Relaxed surfaces of Pt2Ga3 (P-3m1)

Miller indices refer to the conventional cell with roughly a = 4.2 Å, c = 10.4 Å. A slab's termination, or an adsorbate's site, needn't be the most stable one. Unless it was free, the lattice is the bulk crystal's, which may come from another functional.

A (01-12) slab (24 Ga and 16 Pt atoms), relaxed in r2SCAN:
40
Lattice="4.2584 0 0 0 12.8001 0 0 0 26.12" pbc="T T F"
Ga 0 6.71 7.657
Pt 2.129 8.064 7.836
Ga 0 9.514 7.856
Ga 2.129 3.029 8.404
Pt 2.129 10.807 8.527
Pt 0 4.381 8.693
Ga 0 12.218 8.676
Ga 2.129 5.784 9.033
Pt 2.129 0.719 9.468
Ga 0 2.176 9.947
Ga 2.129 8.575 10.288
Pt 0 9.958 10.741
Ga 2.129 11.33 11.044
Ga 0 4.977 11.161
Pt 0 0.002 11.538
Pt 2.129 6.382 11.54
Ga 2.129 1.53 11.897
Ga 0 7.785 12.09
Pt 0 2.791 12.563
Ga 2.129 4.309 12.941
Ga 0 10.616 13.179
Pt 2.129 12.134 13.557
Ga 2.129 7.14 14.03
Ga 0 0.595 14.223
Pt 2.129 2.123 14.582
Pt 0 8.543 14.58
Ga 2.129 9.948 14.959
Ga 0 3.596 15.076
Pt 2.129 4.967 15.379
Ga 0 6.35 15.832
Ga 2.129 12.75 16.173
Pt 0 1.406 16.652
Ga 0 9.141 17.087
Ga 2.129 2.707 17.444
Pt 2.129 10.544 17.427
Pt 0 4.118 17.593
Ga 0 11.896 17.716
Ga 2.129 5.411 18.264
Pt 0 6.861 18.284
Ga 2.129 8.215 18.463

A (01-13) slab (30 Ga and 20 Pt atoms), relaxed in r2SCAN with the first 18 atoms held:
50
Lattice="4.2584 0 0 -2.1292 15.2265 0 0 0 26.3899" pbc="T T F"
Ga 0 1.073 11.053
Pt 2.129 2.68 11.144
Ga 0 4.286 11.234
Pt 2.129 5.676 11.554
Ga 0 7.249 11.679
Ga 0 10.161 12.178
Pt 2.129 11.633 12.411
Ga 0 13.104 12.644
Ga 2.129 0.79 13.143
Pt 0 2.363 13.268
Ga 2.129 3.753 13.587
Pt 0 5.359 13.677
Ga 2.129 6.966 13.768
Pt 0 8.355 14.087
Ga 2.129 9.929 14.212
Ga 2.129 12.841 14.711
Pt 0 14.312 14.944
Ga 0 0.557 15.177
Ga 0 4.859 7.419
Pt 2.129 6.274 7.553
Ga 0 7.648 7.744
Ga 0 13.87 8.193
Ga 0 11.067 8.402
Pt 2.129 12.43 8.403
Ga 2.129 1.471 8.488
Pt 0 0.055 8.668
Pt 0 2.9 9.032
Ga 2.129 4.419 9.183
Ga 2.129 7.54 9.751
Pt 0 9.013 9.867
Ga 2.129 10.466 10.098
Ga 2.129 13.449 10.686
Pt 0 14.927 10.852
Ga 0 3.539 15.705
Pt 2.129 5.106 15.701
Pt 2.129 8.007 16.137
Ga 0 6.362 16.324
Ga 0 9.516 16.415
Pt 2.129 10.979 16.491
Ga 0 12.44 16.637
Ga 2.129 0.317 17.276
Pt 0 1.759 17.442
Ga 2.129 3.334 17.689
Pt 0 7.772 18.328
Ga 2.129 6.129 18.494
Pt 0 10.629 18.721
Ga 2.129 14.854 18.833
Ga 2.129 9.146 18.865
Pt 0 13.487 18.897
Ga 2.129 12.028 19.16

A (01-14) slab (30 Ga and 20 Pt atoms), relaxed in r2SCAN:
50
Lattice="4.2584 0 0 0 18.0845 0 0 0 23.0241" pbc="T T F"
Ga 2.129 4.526 6.82
Ga 2.129 1.554 6.891
Ga 2.129 16.804 7.147
Pt 0 2.994 7.205
Ga 2.129 7.215 7.183
Pt 0 0.155 7.263
Pt 0 8.807 7.292
Ga 2.129 10.149 7.456
Pt 0 15.407 7.546
Ga 2.129 14.044 7.672
Ga 0 4.633 9.012
Pt 2.129 12.039 9.178
Ga 0 7.479 9.305
Ga 0 10.567 9.256
Ga 0 1.561 9.397
Ga 0 13.564 9.365
Pt 2.129 3.03 9.53
Pt 2.129 5.953 9.516
Ga 0 16.742 9.635
Pt 2.129 0.09 9.682
Ga 2.129 10.589 11.227
Ga 2.129 7.635 11.362
Pt 0 9.078 11.37
Ga 2.129 13.568 11.363
Pt 0 6.016 11.512
Pt 0 15.059 11.512
Pt 0 2.955 11.654
Ga 2.129 4.398 11.662
Ga 2.129 16.55 11.661
Ga 2.129 1.444 11.797
Pt 2.129 11.943 13.342
Ga 0 13.375 13.39
Pt 2.129 6.08 13.508
Pt 2.129 9.003 13.494
Ga 0 10.472 13.627
Ga 0 4.554 13.719
Ga 0 16.553 13.66
Ga 0 1.466 13.768
Pt 2.129 18.079 13.846
Ga 0 7.4 14.012
Ga 2.129 16.073 15.352
Pt 0 14.711 15.478
Ga 2.129 1.884 15.568
Pt 0 3.226 15.732
Ga 2.129 4.818 15.841
Pt 0 9.039 15.819
Pt 0 11.878 15.761
Ga 2.129 13.314 15.877
Ga 2.129 10.479 16.133
Ga 2.129 7.506 16.204
